Relaxed structures: R-3m Ge4As2Te7(0001) on R-3m Bi2Te2Se(0001)

1 cell of Ge4As2Te7(0001) on 1 of Bi2Te2Se(0001), with [11-20] along [1-210]; the film is strained by +4.0% and +4.0% in the plane and −3.4% along its normal. The learned potential PET-MAD placed the film on the substrate, for up to three pairs of terminations. DFT then relaxed up to 6 Å on each side of the interface, with the rest of the substrate held and the rest of the film rigid, and the same atoms of each slab alone.

The interface (2 As, 6 Bi, 4 Ge, 3 Se and 13 Te atoms), relaxed in r2SCAN+rVV10:
28
Lattice="4.3063 0 0 -2.1532 3.7294 0 0 0 64" pbc="T T F"
Te 0.008 0.005 6.569
Bi 2.159 1.248 8.324
Se 0.005 2.49 10.175
Bi 0 0 12.011
Te 2.153 1.243 13.77
Te 0 2.486 16.874
Bi 0 0 18.633
Se 2.153 1.243 20.48
Bi 0 2.486 22.326
Te 0 0 24.085
Te 2.153 1.243 27.189
Bi 0 2.486 28.948
Se 2.154 3.723 30.797
Bi 2.156 1.256 32.647
Te -0.001 2.492 34.407
Te 0.233 0.187 37.316
As 2.544 1.671 38.808
Te 0.213 2.639 40.613
Ge 0.288 0.37 42.244
Te 2.316 1.375 44.012
Ge 0.271 2.852 45.683
Te 0.16 0.125 47.377
Ge 2.402 1.623 49.094
Te 0.168 2.616 50.735
Ge 0.244 0.407 52.512
Te 2.342 1.422 54.111
As 0.223 3.016 55.954
Te 0.181 0.219 57.418

The strained slab of R-3m Ge4As2Te7(0001) alone (2 As, 4 Ge and 7 Te atoms), relaxed in r2SCAN+rVV10:
13
Lattice="4.3063 0 0 -2.1532 3.7294 0 0 0 33.6" pbc="T T F"
Te 0.248 0.165 6.739
As 2.457 1.668 8.211
Te 0.246 2.608 10.014
Ge 0.303 0.362 11.667
Te 2.331 1.367 13.435
Ge 0.286 2.844 15.107
Te 0.175 0.117 16.8
Ge 2.417 1.614 18.517
Te 0.183 2.608 20.158
Ge 0.259 0.398 21.935
Te 2.357 1.413 23.534
As 0.238 3.008 25.378
Te 0.196 0.211 26.841
